Relaxed structures: Hf3C2N

Shear strain was applied to Hf3C2N between [0001] and [1-100]. The strain is the decrease of the right angle between them, in hundredths of a radian. Indices refer to the conventional cell of the ordered crystal (P-3m1). On the cubic axes of the simpler crystal in which C and N aren't told apart, [0001] is of the type <111> and [1-100] is of the type <211>. Only the atoms relaxed in the strained cells.

Hf3C2N (P-3m1), relaxed in rVV10 (Quantum ESPRESSO):
{"group": "P-3m1", "cell": {"a": 3.286, "c": 8.045}, "sites": [["C", "2d", "1/3", "2/3", 0.8282], ["Hf", "1a", 0, 0, 0], ["Hf", "2d", "1/3", "2/3", 0.3285], ["N", "1b", 0, 0, 0.5]]}

Hf3C2N (P-3m1), relaxed in MS-B86bl (VASP):
{"group": "P-3m1", "cell": {"a": 3.252, "c": 7.962}, "sites": [["C", "2d", "1/3", "2/3", 0.8282], ["Hf", "1a", 0, 0, 0], ["Hf", "2d", "1/3", "2/3", 0.3287], ["N", "1b", 0, 0, 0.5]]}

Hf3C2N (P-3m1), relaxed in vdW-DF-C09 (SIESTA):
{"group": "P-3m1", "cell": {"a": 3.245, "c": 7.943}, "sites": [["C", "2d", "1/3", "2/3", 0.8287], ["Hf", "1a", 0, 0, 0], ["Hf", "2d", "1/3", "2/3", 0.3291], ["N", "1b", 0, 0, 0.5]]}

Hf3C2N (P-3m1), +1.8% shear strain between [0001] and [1-100], relaxed in r2SCAN (our DFT code):
{"group": "C2/m", "cell": {"a": 5.643, "b": 3.258, "c": 7.979, "beta": 91.03}, "sites": [["C", "4i", 0.1663, 0.5, 0.828], ["Hf", "2a", 0, 0, 0], ["Hf", "4i", 0.169, 0.5, 0.3286], ["N", "2c", 0, 0, 0.5]]}

Hf3C2N (P-3m1), +1.8% shear strain between [0001] and [1-100], relaxed in PBEsol (our DFT code):
{"group": "C2/m", "cell": {"a": 5.608, "b": 3.238, "c": 7.925, "beta": 91.03}, "sites": [["C", "4i", 0.1664, 0.5, 0.8287], ["Hf", "2a", 0, 0, 0], ["Hf", "4i", 0.1688, 0.5, 0.3294], ["N", "2c", 0, 0, 0.5]]}

Hf3C2N (P-3m1), +1.8% shear strain between [0001] and [1-100], relaxed in r2SCAN+SOC (our DFT code):
{"group": "C2/m", "cell": {"a": 5.639, "b": 3.256, "c": 7.974, "beta": 91.03}, "sites": [["C", "4i", 0.1663, 0.5, 0.8281], ["Hf", "2a", 0, 0, 0], ["Hf", "4i", 0.169, 0.5, 0.3285], ["N", "2c", 0, 0, 0.5]]}

Hf3C2N (P-3m1), +1.8% shear strain between [0001] and [1-100], relaxed in MS-B86bl (VASP):
{"group": "C2/m", "cell": {"a": 5.633, "b": 3.252, "c": 7.962, "beta": 91.03}, "sites": [["C", "4i", 0.1663, 0.5, 0.8282], ["Hf", "2a", 0, 0, 0], ["Hf", "4i", 0.1691, 0.5, 0.3287], ["N", "2c", 0, 0, 0.5]]}

Hf3C2N (P-3m1), +1.8% shear strain between [0001] and [1-100], relaxed in HSE06 (our DFT code):
{"group": "C2/m", "cell": {"a": 5.643, "b": 3.258, "c": 7.973, "beta": 91.03}, "sites": [["C", "4i", 0.1663, 0.5, 0.8281], ["Hf", "2a", 0, 0, 0], ["Hf", "4i", 0.1688, 0.5, 0.3286], ["N", "2c", 0, 0, 0.5]]}

Hf3C2N (P-3m1), +1.8% shear strain between [0001] and [1-100], relaxed in vdW-DF-C09 (SIESTA):
{"group": "C2/m", "cell": {"a": 5.621, "b": 3.245, "c": 7.944, "beta": 91.03}, "sites": [["C", "4i", 0.1663, 0.5, 0.8287], ["Hf", "2a", 0, 0, 0], ["Hf", "4i", 0.169, 0.5, 0.3291], ["N", "2c", 0, 0, 0.5]]}

Hf3C2N (P-3m1), +3.6% shear strain between [0001] and [1-100], relaxed in r2SCAN (our DFT code):
{"group": "C2/m", "cell": {"a": 5.644, "b": 3.258, "c": 7.98, "beta": 92.06}, "sites": [["C", "4i", 0.166, 0.5, 0.8281], ["Hf", "2a", 0, 0, 0], ["Hf", "4i", 0.1713, 0.5, 0.3284], ["N", "2c", 0, 0, 0.5]]}

Hf3C2N (P-3m1), +3.6% shear strain between [0001] and [1-100], relaxed in PBEsol (our DFT code):
{"group": "C2/m", "cell": {"a": 5.609, "b": 3.238, "c": 7.926, "beta": 92.06}, "sites": [["C", "4i", 0.166, 0.5, 0.8287], ["Hf", "2a", 0, 0, 0], ["Hf", "4i", 0.1709, 0.5, 0.3293], ["N", "2c", 0, 0, 0.5]]}

Hf3C2N (P-3m1), +3.6% shear strain between [0001] and [1-100], relaxed in r2SCAN+SOC (our DFT code):
{"group": "C2/m", "cell": {"a": 5.64, "b": 3.256, "c": 7.975, "beta": 92.06}, "sites": [["C", "4i", 0.166, 0.5, 0.8281], ["Hf", "2a", 0, 0, 0], ["Hf", "4i", 0.1713, 0.5, 0.3284], ["N", "2c", 0, 0, 0.5]]}

Hf3C2N (P-3m1), +3.6% shear strain between [0001] and [1-100], relaxed in MS-B86bl (VASP):
{"group": "C2/m", "cell": {"a": 5.633, "b": 3.252, "c": 7.963, "beta": 92.06}, "sites": [["C", "4i", 0.1659, 0.5, 0.8283], ["Hf", "2a", 0, 0, 0], ["Hf", "4i", 0.1715, 0.5, 0.3285], ["N", "2c", 0, 0, 0.5]]}

Hf3C2N (P-3m1), +3.6% shear strain between [0001] and [1-100], relaxed in HSE06 (our DFT code):
{"group": "C2/m", "cell": {"a": 5.643, "b": 3.258, "c": 7.974, "beta": 92.06}, "sites": [["C", "4i", 0.1659, 0.5, 0.8281], ["Hf", "2a", 0, 0, 0], ["Hf", "4i", 0.1711, 0.5, 0.3285], ["N", "2c", 0, 0, 0.5]]}

Hf3C2N (P-3m1), +3.6% shear strain between [0001] and [1-100], relaxed in vdW-DF-C09 (SIESTA):
{"group": "C2/m", "cell": {"a": 5.621, "b": 3.245, "c": 7.945, "beta": 92.06}, "sites": [["C", "4i", 0.1659, 0.5, 0.8287], ["Hf", "2a", 0, 0, 0], ["Hf", "4i", 0.1712, 0.5, 0.3289], ["N", "2c", 0, 0, 0.5]]}

Hf3C2N (P-3m1), +5.4% shear strain between [0001] and [1-100], relaxed in r2SCAN (our DFT code):
{"group": "C2/m", "cell": {"a": 5.645, "b": 3.258, "c": 7.981, "beta": 93.09}, "sites": [["C", "4i", 0.1656, 0.5, 0.8281], ["Hf", "2a", 0, 0, 0], ["Hf", "4i", 0.1736, 0.5, 0.3282], ["N", "2c", 0, 0, 0.5]]}

Hf3C2N (P-3m1), +5.4% shear strain between [0001] and [1-100], relaxed in PBEsol (our DFT code):
{"group": "C2/m", "cell": {"a": 5.61, "b": 3.238, "c": 7.927, "beta": 93.09}, "sites": [["C", "4i", 0.1657, 0.5, 0.8287], ["Hf", "2a", 0, 0, 0], ["Hf", "4i", 0.173, 0.5, 0.3291], ["N", "2c", 0, 0, 0.5]]}

Hf3C2N (P-3m1), +5.4% shear strain between [0001] and [1-100], relaxed in rVV10 (Quantum ESPRESSO):
{"group": "C2/m", "cell": {"a": 5.693, "b": 3.286, "c": 8.048, "beta": 93.09}, "sites": [["C", "4i", 0.1655, 0.5, 0.8283], ["Hf", "2a", 0, 0, 0], ["Hf", "4i", 0.1738, 0.5, 0.328], ["N", "2c", 0, 0, 0.5]]}

Hf3C2N (P-3m1), +5.4% shear strain between [0001] and [1-100], relaxed in r2SCAN+SOC (our DFT code):
{"group": "C2/m", "cell": {"a": 5.641, "b": 3.256, "c": 7.976, "beta": 93.09}, "sites": [["C", "4i", 0.1656, 0.5, 0.8281], ["Hf", "2a", 0, 0, 0], ["Hf", "4i", 0.1736, 0.5, 0.3281], ["N", "2c", 0, 0, 0.5]]}

Hf3C2N (P-3m1), +5.4% shear strain between [0001] and [1-100], relaxed in MS-B86bl (VASP):
{"group": "C2/m", "cell": {"a": 5.635, "b": 3.252, "c": 7.965, "beta": 93.09}, "sites": [["C", "4i", 0.1655, 0.5, 0.8283], ["Hf", "2a", 0, 0, 0], ["Hf", "4i", 0.1739, 0.5, 0.3282], ["N", "2c", 0, 0, 0.5]]}

Hf3C2N (P-3m1), +5.4% shear strain between [0001] and [1-100], relaxed in HSE06 (our DFT code):
{"group": "C2/m", "cell": {"a": 5.645, "b": 3.258, "c": 7.976, "beta": 93.09}, "sites": [["C", "4i", 0.1655, 0.5, 0.8281], ["Hf", "2a", 0, 0, 0], ["Hf", "4i", 0.1735, 0.5, 0.3282], ["N", "2c", 0, 0, 0.5]]}

Hf3C2N (P-3m1), +5.4% shear strain between [0001] and [1-100], relaxed in vdW-DF-C09 (SIESTA):
{"group": "C2/m", "cell": {"a": 5.622, "b": 3.245, "c": 7.946, "beta": 93.09}, "sites": [["C", "4i", 0.1656, 0.5, 0.8288], ["Hf", "2a", 0, 0, 0], ["Hf", "4i", 0.1734, 0.5, 0.3286], ["N", "2c", 0, 0, 0.5]]}
